Relaxed structures: amorphous Si63Al17Ca10Ge10 oxide

A learned potential made each cell by melting and quenching, and DFT then relaxed it at 0 K.

A cell of the glass, with its volume free (Al6Ca3Ge4O64Si22), relaxed in r2SCAN+rVV10:
99
Lattice="11.4635 0 0 0 11.4635 0 0 0 11.4635" pbc="T T T"
O 5.616 7.345 0.115
Al 1.123 1.719 0.464
O 1.713 0.086 0.854
O 10.298 8.963 0.939
O 9.625 0.513 1.21
Al 5.655 1.044 1.156
O 4.349 11.425 1.431
Ge 5.98 4.301 1.461
O 2.081 5.091 1.492
O 7.068 0.238 1.667
O 5.49 2.694 1.679
O 0.428 7.051 1.696
Si 5.385 7.125 1.749
Si 10.446 7.671 1.945
O 4.887 5.577 1.969
Si 2.867 11.261 1.96
O 0.623 2.247 2.055
Ca 11.407 10.575 2.07
O 9.286 6.598 2.19
Si 8.458 0.37 2.415
O 7.485 4.625 2.389
O 4.439 8.215 2.449
O 6.825 7.232 2.49
O 2.366 9.741 2.471
Si 1.313 6.018 2.578
Si 7.938 6.142 2.908
O 8.96 10.409 3.061
O 2.59 0.842 3.19
O 2.324 7.056 3.333
Si 3.063 8.48 3.292
Si 1.246 1.758 3.448
O 10.593 8.511 3.409
O 8.468 1.418 3.615
O 0.392 5.193 3.575
O 0.091 0.609 3.928
Si 9.468 9.382 4.215
Ca 8.532 3.498 4.362
O 8.194 5.903 4.478
O 1.453 2.815 4.605
O 3.188 9.023 4.816
O 8.231 8.664 4.888
Al 0.59 4.272 5.038
O 10.245 10.335 5.308
Si 11.388 0.042 5.457
O 10.497 3.664 5.668
Al 7.773 7.151 5.697
O 1.401 11.027 5.851
Ca 8.082 0.187 5.964
O 1.293 5.316 6.183
O 6.189 6.764 6.162
Ge 2.398 9.65 6.249
O 8.41 2.322 6.308
O 10.762 1.13 6.47
Si 9.951 2.548 6.716
O 3.444 6.807 6.903
O 8.748 7.186 7.113
O 1.248 8.761 7.214
Si 2.233 5.827 7.328
O 3.722 10.159 7.26
Al 5.084 6.978 7.401
O 8.662 10.649 7.76
O 2.939 4.509 8.031
O 10.057 2.929 8.3
O 6.289 0.905 8.415
O 5.357 8.391 8.395
O 1.448 6.575 8.555
Si 8.893 6.986 8.65
Si 1.449 8.18 8.746
Si 4.154 9.416 8.659
O 10.161 6.002 8.899
O 5.104 5.777 8.968
O 7.537 3.438 9.081
Si 8.669 10.115 9.213
O 4.675 3.15 9.32
Si 3.938 4.586 9.26
O 2.881 8.695 9.322
Ge 6.2 2.396 9.387
O 9.133 8.503 9.41
O 7.609 6.483 9.505
Si 9.071 3.065 9.573
O 4.638 10.597 9.671
Si 6.039 11.34 9.693
O 0.36 8.669 9.787
O 7.237 10.324 9.982
O 8.776 1.649 10.347
O 9.767 10.672 10.328
Si 10.578 5.476 10.405
Ge 6.177 6.182 10.386
O 9.627 4.153 10.623
O 3.303 5.103 10.643
O 0.62 5.012 10.723
Al 10.432 8.454 10.726
O 5.955 1.168 10.795
O 11.3 1.333 10.847
Si 9.88 0.686 11.059
O 6.341 4.629 11.218
O 10.158 6.778 11.245
O 2.166 2.934 11.328
Si 1.992 4.516 11.448

A cell of the glass, with its volume free (Al6Ca4Ge3O63Si22), relaxed in r2SCAN+rVV10:
98
Lattice="11.0738 0 0 0 11.0738 0 0 0 11.0738" pbc="T T T"
Si 2.373 3.361 0.097
O 8.252 7.694 0.13
O 1.62 9.347 0.225
Ge 5.416 9.789 0.316
Al 6.341 1.323 0.408
O 0.805 3.393 0.518
Si 8.719 4.831 0.644
Si 10.61 2.448 0.776
Si 1.29 7.847 0.841
O 10.775 7.854 0.762
O 9.313 3.392 0.981
O 7.119 4.789 0.962
O 6.836 10.741 1.09
O 3.192 4.095 1.296
Si 9.346 7.461 1.315
O 4.464 8.985 1.505
O 9.367 5.889 1.708
Ca 3.965 6.601 1.656
O 6.684 2.128 1.912
O 10.871 1.568 2.112
O 2.048 7.759 2.242
Ge 6.712 3.809 2.374
Ca 2.53 10.042 2.478
O 9.037 8.313 2.64
Al 7.255 10.948 2.822
Al 3.701 3.505 2.859
O 5.207 4.438 2.946
O 3.851 1.768 3.003
O 8.914 0.117 3.095
Si 10.463 0.506 3.291
O 0.418 10.336 3.299
O 6.786 9.233 3.504
O 7.973 4.066 3.589
O 6.039 0.45 3.938
O 7.417 6.618 3.936
Si 7.976 8.164 3.851
O 2.728 4.092 4.12
Si 4.516 0.971 4.225
O 3.857 10.535 4.315
Si 8.254 5.339 4.527
Al 5.41 9.68 4.673
O 9.834 5.735 4.823
O 10.607 1.086 4.855
O 4.864 8.036 5.054
Ca 10.787 9.096 5.125
O 8.64 8.432 5.265
O 4.542 1.768 5.62
Si 2.606 4.59 5.615
O 3.428 5.982 5.77
O 9.119 2.931 5.944
O 1.016 4.772 5.881
O 8.413 0.375 6.058
Si 9.664 1.406 6.132
O 7.67 5.087 6.07
Si 10.802 5.641 6.156
Si 3.95 7.432 6.234
O 6.097 10.065 6.233
O 0.267 7.135 6.609
O 2.578 8.291 6.585
Ca 7.062 7.582 6.729
O 3.116 3.583 6.764
Si 8.637 4.072 6.981
Si 7.274 10.8 7.014
Si 4.191 2.425 7.071
O 10.494 9.658 7.168
O 9.903 5.023 7.36
O 10.351 1.422 7.622
O 4.895 7.399 7.562
Si 1.499 7.614 7.602
O 5.531 3.122 7.703
O 7.898 9.506 7.818
O 6.889 0.895 8.063
O 3.713 1.355 8.135
O 7.99 3.406 8.268
O 2.164 6.323 8.323
Si 9.459 9.263 8.292
Si 6.715 2.438 8.576
O 9.402 7.695 8.785
O 1.154 8.577 8.845
O 7.005 6.701 8.965
Ge 10.583 0.627 9.162
Al 5.388 7.374 9.253
O 1.168 0.138 9.354
O 3.352 10.065 9.54
O 9.635 10.283 9.558
Al 3.577 0.751 9.727
Si 1.808 9.765 9.723
Si 2.713 5.919 9.796
Si 8.389 6.885 9.773
O 2.568 4.33 9.874
O 5.872 8.827 10.06
O 6.59 2.381 10.163
O 8.979 5.426 10.223
O 4.215 6.445 10.161
O 10.215 1.637 10.51
O 2.826 1.874 10.832
O 4.94 0.395 10.879
O 1.855 6.632 10.99

A cell of the glass, with its volume free (Al6Ca3Ge4O64Si22), relaxed in r2SCAN+rVV10:
99
Lattice="11.4088 0 0 0 11.4088 0 0 0 11.4088" pbc="T T T"
Si 4.259 1.209 0.231
Si 2.798 8.038 0.175
Si 8.776 4.964 0.307
O 6.263 6.613 0.279
O 5.336 0.011 0.469
O 2.143 9.482 0.522
O 1.073 3.098 0.595
Si 0.217 4.422 0.74
O 9.077 6.517 0.671
Ca 11.222 9.308 0.725
Si 6.81 10.773 0.742
O 4.862 2.583 0.803
O 10.034 4.075 0.806
O 6.641 9.161 0.808
O 2.856 0.862 1.103
O 9.406 1.193 1.073
O 7.463 4.449 1.143
O 2.482 7.029 1.405
Si 6.406 5.617 1.551
Al 2.469 10.639 1.803
Al 1.825 2.269 1.89
O 4.957 4.987 1.881
Si 4.541 3.443 2.128
O 0.533 5.222 2.153
O 7.481 11.186 2.161
O 0.092 7.709 2.439
O 0.845 10.592 2.424
Si 8.792 0.691 2.468
Si 1.314 6.644 2.479
O 3.04 3.269 2.605
Ca 9.58 6.532 2.849
O 7.005 6.351 2.86
O 0.704 1.654 3.044
O 3.619 10.427 3.039
O 5.541 2.831 3.265
O 9.972 11.299 3.251
Si 0.158 0.214 3.483
O 8.306 1.831 3.504
O 2.138 6.39 3.857
Al 6.688 6.152 4.564
Ge 3.914 10.38 4.724
Si 5.62 3.194 4.808
O 8.415 6.253 5.048
Si 8.278 1.708 5.109
O 5.92 4.696 5.105
O 5.469 11.052 5.095
O 0.483 11.356 5.051
O 5.824 7.402 5.342
O 3.596 8.785 5.288
Si 2.182 5.874 5.38
O 6.699 2.139 5.517
O 4.331 2.446 5.595
O 9.401 2.704 5.632
O 2.479 4.295 5.55
O 8.31 0.233 5.735
O 8.867 8.892 5.725
O 0.686 6.206 5.931
O 2.986 11.32 5.906
Si 4.452 7.708 6.114
Al 5.371 0.948 6.19
Si 1.459 0.38 6.298
O 1.7 2 6.316
O 3.384 6.507 6.254
Si 2.922 3.021 6.407
Ge 8.672 7.298 6.402
Ge 8.496 10.271 6.779
Si 9.741 3.064 7.211
O 10.853 4.258 7.182
Si 11.28 5.791 7.262
O 9.97 6.763 7.446
O 6.927 9.908 7.534
O 4.899 8.185 7.624
O 7.501 7.34 7.734
O 0.889 11.279 7.697
O 8.341 3.592 7.776
O 5.373 1.073 7.867
O 10.325 1.773 7.912
O 3.485 3.232 7.907
O 9.646 10.36 8.018
Si 6.392 8.503 8.123
Al 10.773 0.219 8.507
O 0.767 6.15 8.529
Ge 4.732 2.358 8.848
O 5.953 3.424 9.409
Al 7.703 3.454 9.372
Ca 8.905 7.163 9.77
O 6.523 8.364 9.752
Si 0.712 6.758 10.021
O 3.874 1.456 10.104
O 8.43 4.918 10.134
O 8.441 2.132 10.207
O 2.175 7.411 10.25
O 10.422 0.195 10.268
O 10.984 7.861 10.325
Si 9.079 0.863 10.899
O 0.496 5.459 10.956
O 7.895 11.099 10.993
Si 5.909 8.109 11.247
O 4.342 8.32 11.301

A cell of the glass, with its volume free (Al6Ca4Ge3O65Si23), relaxed in r2SCAN+rVV10:
101
Lattice="11.1928 0 0 0 11.1928 0 0 0 11.1928" pbc="T T T"
O 8.988 7.588 0.008
O 3.774 9.914 0.13
Si 2.778 3.333 0.49
O 1.154 3.495 0.461
Si 11.15 2.471 0.847
Al 8.159 2.815 0.787
O 7.936 9.839 0.805
O 3.405 1.949 0.893
O 9.799 3.245 1.11
O 10.415 5.822 1.244
O 10.36 10.67 1.227
O 8.082 1.183 1.434
O 7.141 4.184 1.395
O 3.246 4.369 1.742
Si 3.527 9.835 1.69
Si 8.704 10.933 1.749
O 5.95 6.591 1.873
O 11.146 8.156 1.871
O 3.992 8.334 2.129
O 0.438 1.635 2.162
Ge 0.313 9.789 2.303
O 2.058 10.092 2.331
Si 11.15 6.641 2.427
Si 6.781 5.261 2.511
O 4.506 10.875 2.544
O 1.497 6.206 2.592
Ca 4.335 2.032 2.834
Si 5.365 7.818 2.789
Si 2.328 4.898 2.993
O 6.344 9.124 3.002
O 7.991 6.039 3.205
O 8.743 10.573 3.306
O 1.317 3.748 3.508
Si 1.061 2.132 3.579
O 5.81 4.565 3.597
Si 5.652 10.447 3.661
O 2.422 1.368 3.883
O 10.418 6.44 3.864
O 0.046 9.914 4.022
O 6.242 0.709 4.085
O 3.341 5.326 4.19
O 5.007 7.367 4.32
Si 8.889 6.667 4.395
Al 9.54 9.745 4.642
O 11.105 1.802 4.683
O 8.685 8.208 4.74
Si 4.708 4.7 4.781
Ca 2.337 10.566 4.837
O 4.756 9.864 4.918
O 4.354 3.124 5.025
O 8.513 1.639 5.25
Si 7.102 0.883 5.566
Si 4.734 8.377 5.583
Si 9.952 2.215 5.725
O 8.41 5.855 5.729
O 9.975 3.816 5.856
O 5.293 5.339 6.119
O 7.171 10.592 6.09
O 3.259 8.453 6.292
O 9.779 9.994 6.372
O 6.281 1.935 6.519
O 3.607 0.889 6.599
Ge 4.579 2.294 6.572
O 5.772 7.857 6.726
O 1.352 10.894 6.699
Si 9.213 4.91 6.763
O 10.358 1.55 7.16
Al 10.895 10.985 7.182
Si 5.373 6.33 7.411
Ca 7.886 8.972 7.355
O 10.244 5.943 7.47
O 1.282 7.413 7.645
Al 2.343 0.635 7.799
O 3.988 3.417 7.783
Si 2.835 7.81 7.779
O 8.295 4.176 7.869
O 3.839 6.548 7.926
O 1.67 4.788 8.194
O 1.702 2.256 8.443
Ge 0.502 6.046 8.4
O 6.371 5.98 8.542
Si 2.65 3.608 8.69
O 0.129 0.135 8.834
Al 11.145 1.927 8.939
O 3.026 8.715 9.085
O 3.026 0.077 9.248
O 10.395 3.474 9.176
Si 8.845 3.871 9.384
O 7.272 8.612 9.625
O 9.581 9.879 9.919
O 0.061 6.484 10.03
Si 2.701 9.972 10.092
O 7.942 2.871 10.233
O 3.186 3.877 10.192
O 8.857 5.311 10.235
Ca 6.801 6.547 10.515
Al 10.974 10.782 10.511
Si 8.423 9.059 10.648
O 11.031 1.422 10.771
O 1.251 9.879 10.808
Si 9.945 6.294 10.971

A cell of the glass, with its volume free (Al6Ca4Ge4O65Si22), relaxed in r2SCAN+rVV10:
101
Lattice="11.2875 0 0 0 11.2875 0 0 0 11.2875" pbc="T T T"
Si 5.517 0.423 0.007
O 1.211 2.561 0.129
O 5.63 4.076 0.22
O 3.949 6.063 0.387
Al 10.898 3.066 0.496
O 1.342 6.145 0.486
O 3.653 2.198 0.702
O 9.022 10.627 0.797
O 4.528 10.703 0.794
Ge 11.15 0.215 0.949
O 6.043 1.647 0.949
O 6.327 6.493 1.1
Si 2.165 1.897 1.206
Si 5.039 2.921 1.183
O 1.642 0.311 1.341
Al 7.104 8.009 1.31
O 10.437 1.683 1.602
O 11.249 4.262 1.775
Si 1.027 5.5 1.924
O 6.1 9.129 2.187
Si 4.699 9.925 2.203
O 10.959 10.206 2.268
Ge 9.216 9.906 2.405
O 8.531 8.283 2.507
O 3.509 8.893 2.495
O 4.706 3.53 2.637
O 2.441 5.161 2.672
O 2.031 2.423 2.775
O 0.3 6.588 2.891
O 9.051 5.708 3.065
Ca 4.154 6.82 3.085
Ca 1.823 10.11 3.255
O 4.54 11.175 3.294
Al 3.131 3.699 3.356
Ca 11.1 2.701 3.748
O 8.517 10.667 3.8
Si 10.449 5.9 3.855
Al 8.441 7.123 3.906
O 6.187 1.86 4.125
Si 5.05 0.778 4.546
O 8.712 2.108 4.615
O 6.892 6.974 4.595
O 10.993 4.678 4.742
O 7.188 4.348 4.792
O 9.925 7.109 4.914
Si 7.226 2.764 4.973
O 4.818 5.479 4.959
Ge 8.971 0.415 5.124
O 2.861 3.855 5.108
O 3.811 1.543 5.246
O 2.987 7.185 5.214
O 10.707 0.527 5.302
O 2.22 9.783 5.276
Si 6.359 5.657 5.378
O 5.775 11.079 5.598
O 1.297 1.806 5.903
Al 3.33 5.596 6.045
Si 2.921 8.59 6.037
Si 2.778 2.503 6.067
O 6.999 2.415 6.528
O 4.493 8.939 6.456
O 8.54 11.016 6.633
Si 0.13 1.014 6.729
Ca 11.041 5.892 6.717
O 1.81 5.465 6.935
Si 5.136 10.341 6.893
O 6.647 5.772 6.995
O 4.028 0.085 7.521
O 2.189 8.326 7.483
O 2.842 2.911 7.601
O 4.203 5.386 7.607
O 10.506 1.978 7.658
O 0.397 11.077 7.748
Si 7.377 2.88 8.039
O 6.325 10.154 7.986
O 8.762 3.75 8.105
Si 5.658 5.267 8.236
Ge 7.758 11.121 8.195
Al 1.987 4.331 8.26
O 0.127 4.279 8.365
O 6.148 3.743 8.589
Si 10.221 3.247 8.694
O 7.587 1.46 8.808
Si 2.416 8.631 9.044
Si 3.655 11.275 9.098
O 8.788 10.264 9.329
Si 0.795 10.927 9.33
O 3.647 9.654 9.367
O 2.166 0.507 9.462
O 1.056 9.354 9.59
O 5.799 6.021 9.699
O 2.625 7.29 9.836
O 4.752 0.814 9.926
O 2.517 4.68 9.866
O 10.05 3.05 10.278
O 11.042 0.106 10.49
Si 2.596 5.985 10.75
Si 8.132 10.022 10.797
O 6.805 10.897 10.81
O 7.864 8.497 11.138
Si 5.491 5.67 11.267

A cell of the glass, with its volume free (Al6Ca3Ge3O64Si23), relaxed in r2SCAN+rVV10:
99
Lattice="10.9836 0 0 0 10.9836 0 0 0 10.9836" pbc="T T T"
Si 1.842 1.288 0.191
Si 4.119 3.562 0.244
O 9.39 0.737 0.262
O 2.889 2.51 0.398
O 5.543 2.821 0.374
Si 0.239 5.88 0.402
O 2.151 8.401 0.368
O 8.703 9.186 0.603
O 6.976 0.335 0.99
O 10.248 4.736 0.951
Al 8.507 4.948 1.01
O 8.234 6.672 1.018
Si 8.485 10.69 1.113
O 4.323 4.84 1.229
O 1.065 1.064 1.591
O 0.755 6.737 1.773
Si 1.999 7.799 1.835
O 3.429 7.177 2.128
O 7.777 4.111 2.315
Ca 9.633 7.874 2.422
Si 4.353 5.899 2.455
O 9.034 10.686 2.671
O 4.298 0.775 2.778
O 5.797 6.608 2.808
O 1.525 9.003 2.836
O 5.69 9.36 2.803
Si 1.085 1.595 3.122
O 2.207 2.713 3.322
O 5.355 3.148 3.516
O 10.507 1.796 3.602
Ge 7.055 3.313 3.63
Si 6.238 8.011 3.552
Si 4.884 10.526 3.604
Al 3.875 2.256 3.683
O 3.643 5.14 3.689
Si 9.19 0.867 3.828
O 7.851 1.729 3.802
O 7.818 8.272 3.828
O 1.532 0.366 4.11
Si 2.03 9.811 4.153
O 3.616 9.772 4.313
O 10.325 8.269 4.473
O 2.178 7.099 4.696
O 5.787 0.068 4.904
Si 2.991 5.751 5.03
O 5.545 8.015 5.011
Al 8.887 8.993 5.089
O 7.366 4.047 5.229
O 9.335 10.884 5.231
O 3.782 1.697 5.416
Al 0.736 7.832 5.413
O 1.423 9.449 5.631
O 1.931 4.758 5.734
Si 5.133 1.042 6.035
O 4.285 5.939 6.043
Si 4.971 7.366 6.343
Si 7.445 3.098 6.536
Ca 2.198 0.433 6.611
O 6.128 2.136 6.642
O 8.725 2.164 6.569
O 0.199 6.754 6.607
O 8.456 8.595 6.689
Al 9.681 0.797 6.855
Si 0.959 5.398 6.896
O 3.866 8.291 7.068
O 0.3 1.599 7.224
O 10.858 4.244 7.17
O 4.515 0.14 7.289
O 6.242 7.255 7.388
Si 7.392 8.398 7.845
O 7.493 3.998 7.929
Si 0.189 2.985 8.138
O 1.991 5.731 8.13
O 6.719 9.882 8.073
O 9.551 10.943 8.374
Si 5.313 10.49 8.602
Si 3.614 8.158 8.69
O 1.641 3.34 8.8
O 2.147 8.902 8.841
O 9.85 3.048 9.105
O 7.836 7.693 9.231
Si 8.281 3.418 9.278
Si 2.328 4.739 9.348
Ca 6.027 5.802 9.273
O 4.059 6.786 9.33
O 4.573 9.303 9.357
O 5.314 0.724 9.636
O 7.63 1.994 9.664
O 3.866 4.233 9.742
Ge 10.345 0.286 9.872
O 0.687 1.459 10.009
Si 1.747 9.512 10.292
O 0.157 9.77 10.312
O 7.884 4.539 10.365
O 10.443 6.988 10.499
O 1.584 5.262 10.694
Al 8.82 7.655 10.665
O 2.552 10.889 10.683
Ge 6.402 1.444 10.753
